Relaxed surfaces of CaHf2N3 (C2/m)

Miller indices refer to the conventional cell with roughly a = 5.7 Å, b = 9.8 Å, c = 5.7 Å, beta = 109.5°. A slab's termination, or an adsorbate's site, needn't be the most stable one. Unless it was free, the lattice is the bulk crystal's, which may come from another functional.

A (131) slab with Ca2 beyond the crystal's formula (Ca20Hf36N54), relaxed in r2SCAN:
110
Lattice="7.3167 0 0 1.3853 17.5053 0 0 0 24.4541" pbc="T T F"
Ca 5.823 6.992 7.273
Ca 4.737 3.932 7.441
Ca 1.651 12.806 7.385
Ca 3.177 15.71 7.445
N 5.461 1.685 7.582
N 5.475 16.52 7.592
N 1.043 0.454 7.711
N 2.399 3.188 7.666
N 7.011 4.635 7.711
Hf 1.846 5.221 7.696
N 3.739 6.042 7.709
Hf 4.905 11.549 7.676
N 6.732 12.297 7.723
N 4.087 13.426 7.693
N 8.152 15.059 7.683
Hf 3.277 1.078 7.807
Hf 0.31 2.505 7.793
Hf 6.126 14.369 7.805
Hf 7.554 17.178 7.821
Ca 1.018 7.768 9.717
N 4.777 11.317 9.722
N 0.402 2.586 9.822
N 1.761 5.412 9.753
Hf 3.91 6.254 9.793
Ca 2.462 10.503 9.771
N 6.146 14.183 9.84
N 3.152 1.157 9.882
Hf 6.783 4.842 9.877
N 6.037 6.947 9.873
Hf 6.942 12.026 9.944
N 1.726 12.817 9.908
Hf 8.344 14.942 9.948
N 7.669 17.109 9.922
Hf 1.073 0.293 9.974
Ca 5.436 1.88 9.999
Hf 2.551 3.295 10.03
N 4.67 4.137 9.986
Hf 5.396 9.107 9.981
Hf 3.827 13.531 9.956
N 3.091 15.648 9.957
Ca 5.349 16.422 10.009
N 3.367 8.339 10.095
N 7.435 9.944 10.096
N 1.037 0.308 12.125
N 5.403 9.044 12.133
N 8.363 15.019 12.115
Hf 3.208 1.141 12.222
Ca 0.282 2.602 12.219
N 2.57 3.283 12.245
Hf 4.647 4.109 12.237
N 6.744 4.84 12.183
Ca 1.731 5.505 12.22
N 4.016 6.263 12.181
Hf 6.112 6.951 12.238
Hf 3.189 8.412 12.227
Hf 7.584 9.873 12.216
Ca 4.647 11.319 12.234
Hf 1.732 12.715 12.217
N 3.808 13.541 12.209
Ca 6.097 14.222 12.235
Hf 3.171 15.683 12.232
Hf 7.54 17.165 12.227
N 5.333 1.805 12.339
N 0.975 7.78 12.321
N 2.362 10.561 12.273
N 6.951 11.984 12.271
N 5.341 16.516 12.33
Ca 1.03 0.402 14.445
N 6.26 6.88 14.358
N 3.011 8.485 14.359
Hf 3.827 13.529 14.424
N 3.287 1.176 14.497
Hf 5.352 1.882 14.506
Hf 2.552 3.293 14.498
N 4.653 4.007 14.546
Hf 6.753 4.798 14.511
Hf 0.983 7.717 14.473
N 1.708 12.687 14.468
Ca 8.26 14.944 14.455
Hf 5.306 16.531 14.48
N 7.412 17.22 14.533
N 0.232 2.641 14.614
N 7.659 9.877 14.581
Hf 6.912 11.982 14.577
N 5.976 14.238 14.632
N 3.226 15.667 14.572
N 1.602 5.507 14.732
Ca 3.916 6.321 14.683
Ca 5.361 9.056 14.737
Hf 2.469 10.57 14.661
N 4.618 11.412 14.701
Hf 0.253 2.455 16.649
Hf 3.101 15.746 16.647
Hf 7.526 17.152 16.633
N 6.964 4.527 16.732
N 2.64 10.782 16.745
N 6.685 12.189 16.743
Hf 6.069 14.319 16.661
N 5.336 16.37 16.743
N 5.543 1.765 16.771
N 2.292 3.398 16.761
Hf 1.473 5.275 16.778
Hf 4.532 11.603 16.758
N 3.979 13.636 16.788
N 0.904 0.304 16.862
N 8.234 15.14 16.872
Ca 3.202 1.114 17.009
Ca 1.641 12.892 17.013
Ca 4.727 4.018 17.069
Ca 7.872 9.832 17.181

A (131) slab with Ca3N3 beyond the crystal's formula (Ca20Hf34N54), relaxed in r2SCAN:
108
Lattice="9.7745 0 0 3.2606 13.1036 0 0 0 24.4541" pbc="T T F"
Ca 8.865 10.836 7.339
Ca 2.383 4.123 7.354
Ca 5.796 4.25 7.354
Ca 12.125 10.785 7.364
N 0.718 2.433 7.583
N 7.399 2.475 7.596
Hf 2.422 0.806 7.737
N 4.057 2.414 7.739
Hf 9.195 7.144 7.661
N 10.302 9.017 7.702
N 10.557 12.533 7.657
N 3.982 12.569 7.732
N 7.378 12.619 7.728
Hf 8.939 0.909 7.818
Hf 5.694 0.96 7.775
N 10.439 5.598 7.778
N 7.624 5.688 7.754
Hf 8.967 4.024 7.877
N 9.063 7.334 9.727
Hf 10.61 9.026 9.719
N 2.5 0.79 9.788
N 5.623 0.836 9.827
Ca 4.095 9.008 9.774
Ca 7.267 9.046 9.784
Hf 7.302 12.288 9.841
N 8.935 0.751 9.931
Hf 4.074 2.677 9.885
Hf 7.234 5.792 9.853
Hf 10.727 5.762 9.936
N 2.394 7.336 9.935
N 12.148 10.716 9.861
N 8.983 10.751 9.919
Hf 4.064 12.238 9.851
Hf 10.562 12.303 9.907
Ca 0.856 2.493 10.008
Ca 7.28 2.529 10.017
N 2.529 4.233 10.005
N 8.958 4.229 9.98
N 5.608 4.262 9.953
Hf 4.047 5.88 10.04
N 5.691 10.843 10.043
N 5.682 7.269 10.073
N 7.269 5.736 12.143
Ca 8.975 7.422 12.144
N 3.968 12.299 12.079
N 10.65 12.282 12.087
Ca 2.459 0.88 12.219
Ca 5.671 0.897 12.235
Hf 8.952 0.889 12.227
N 4.063 2.679 12.21
Hf 8.957 4.201 12.231
N 4.134 5.746 12.192
N 10.584 5.653 12.234
Hf 5.695 7.44 12.227
N 10.581 9.228 12.22
Hf 5.684 10.703 12.176
Hf 8.949 10.714 12.155
Hf 12.209 10.68 12.223
N 7.328 12.201 12.244
Hf 2.441 4.167 12.299
Hf 5.707 4.177 12.278
Ca 2.415 7.459 12.31
N 4.121 9.145 12.311
N 7.256 9.135 12.262
N 0.74 2.599 12.367
N 7.423 2.582 12.375
N 5.7 4.038 14.411
N 5.709 7.611 14.381
Hf 7.344 9.001 14.414
N 8.862 10.648 14.449
Ca 4.111 12.351 14.437
Ca 10.535 12.388 14.446
N 8.969 1.026 14.523
Hf 0.829 2.578 14.547
N 2.407 4.13 14.535
N 8.997 7.545 14.519
Hf 10.439 9.119 14.518
N 5.783 10.619 14.502
N 12.207 10.651 14.474
N 2.507 0.941 14.627
Hf 4.089 2.593 14.613
Hf 7.327 2.643 14.603
N 9.018 4.165 14.593
Hf 4.157 9.088 14.601
Hf 7.317 12.203 14.569
N 5.63 0.987 14.666
Ca 4.124 5.835 14.67
Ca 7.296 5.873 14.68
Hf 10.555 5.855 14.735
N 2.328 7.546 14.727
Hf 8.966 0.868 16.636
Hf 12.198 10.857 16.577
Hf 2.436 0.817 16.679
Hf 5.708 0.971 16.717
N 4.013 2.262 16.726
N 7.409 2.312 16.722
N 3.767 9.193 16.701
N 10.726 9.282 16.676
N 7.334 12.467 16.715
N 0.833 2.348 16.797
N 10.863 5.864 16.752
Hf 2.195 7.737 16.793
N 3.992 12.406 16.858
N 10.673 12.448 16.871
Ca 2.526 4.045 17.115
Ca 9.04 4.096 17.09
Ca 5.595 10.63 17.1
Ca 9.007 10.758 17.1

A (131) slab with Ca6 beyond the crystal's formula (Ca14Hf16N24), relaxed in r2SCAN:
54
Lattice="7.3167 0 0 -2.9657 8.7527 0 0 0 31.1866" pbc="T T F"
Ca 3.533 1.233 9.559
Ca -0.085 2.603 9.593
Ca 1.555 5.678 9.601
Ca 0.99 0.363 11.941
N 3.337 1.165 11.963
Ca 3.937 6.249 11.977
N 0.219 2.665 12.15
N 4.656 3.922 12.12
N 1.639 5.489 12.125
Hf 2.482 3.341 12.191
Hf -0.532 4.787 12.236
Hf 0.987 7.697 12.23
Hf 5.38 1.868 12.291
N -1.079 6.87 12.304
N 2.991 8.489 12.304
N -0.385 4.797 14.318
N 0.971 7.605 14.334
Hf 0.282 2.56 14.409
N 2.343 3.363 14.37
Hf -1.286 7.001 14.443
Hf 3.173 8.401 14.423
N 0.914 0.35 14.475
Ca 3.163 1.13 14.45
N 5.496 1.812 14.45
Ca 4.623 4.07 14.493
Hf 1.748 5.507 14.45
N 3.881 6.33 14.499
Hf 5.411 1.834 16.743
N 0.245 2.505 16.688
Hf 2.377 3.328 16.736
Ca -0.498 4.765 16.694
N -1.371 7.023 16.736
Ca 0.963 7.705 16.736
N 3.212 8.485 16.712
Hf 0.952 0.434 16.763
N 1.782 5.472 16.817
Hf 3.843 6.275 16.777
N 3.155 1.23 16.852
N 4.51 4.038 16.869
N 1.134 0.346 18.882
N 5.204 1.965 18.882
Hf -1.255 6.967 18.895
Hf 3.139 1.138 18.956
Hf 4.657 4.049 18.951
Hf 1.643 5.494 18.996
N 3.906 6.17 19.037
N 2.487 3.346 19.062
N -0.531 4.913 19.066
Ca 0.188 2.586 19.21
N 0.788 7.67 19.224
Ca 3.136 8.472 19.246
Ca 2.571 3.157 21.586
Ca 4.21 6.232 21.594
Ca 0.592 7.602 21.628
